CsTiSSe (Pmm2)

This crystal was built from KTiSSe (Pmm2; itself a randomly generated crystal) by replacing K by Cs.

LDA: plane-wave DFT (our DFT code), gave the structure
PET-OMat-S: machine-learned potential, relaxed for itself
r2SCAN: meta-GGA DFT (our DFT code), at the LDA geometry
PBEsol: plane-wave DFT (VASP), at the LDA geometry

Computing times, on virtual CPUs of a shared Intel Xeon (Granite Rapids) server
Method | k-points | One run
LDA (our DFT code) | 9×9×5 | 3.4 min on 1 CPU
PBEsol (VASP) | 9×9×5 | not given
r2SCAN (our DFT code) | 9×9×5 | 2.8 min on 1 CPU
HSE06 (our DFT code) | 5×5×3 | 1.9 min on 4 CPUs
PET-OMat-S | n/a | under 1 s on 1 CPU
One run is the wall time to compute the 4-atom cell from scratch, at fixed geometry with those k-points, plus any analysis of its bands, orbitals and charges, which differs between methods.

A machine-learned potential finds that this structure, once disturbed, distorts and gains at least 111 meV per atom. The density of states is a broadened average over interpolated bands, and can be 20% or more from the value at the Fermi level itself. The formation energy's elemental references include the S8 molecule. The Fermi velocity is from interpolated bands, which at times puts it 10 to 20% too low. Bulk CsTiSSe was computed with parallel spins. At its relaxed geometry under LDA, the lower of two antiparallel starts ends within 15 meV per magnetic atom, so the true order is left open.

The crystal is orthorhombic, Pmm2 (No. 25), with a = 3.916 Å, b = 4.074 Å, c = 7.798 Å. Its sites are S 1c (1/2, 0, 0.843); Cs 1d (1/2, 1/2, 0.519); Ti 1a (0, 0, 0.999); Se 1b (0, 1/2, 0.168).

Property | Method and value
Formation energy (eV/atom) | LDA gives −1.073, PET-OMat-S gives −1.035
Spin moment per atom (μB) | LDA gives 0.22, r2SCAN gives 0.25, PBEsol gives 0.25
Volume per atom (Å³) | LDA gives 31.10, PET-OMat-S gives 34.63
Density of states at E_F (states/eV per atom) | LDA gives 0.81, r2SCAN gives 0.27, PBEsol gives 0.69
Mean Fermi velocity (10⁵ m/s) | LDA gives 1.4, r2SCAN gives 1.1, PBEsol gives 1.4

It has no band gap in LDA, and the states at the Fermi level are mainly Ti d.

At 0 K, PET-OMat-S finds it unstable against strain.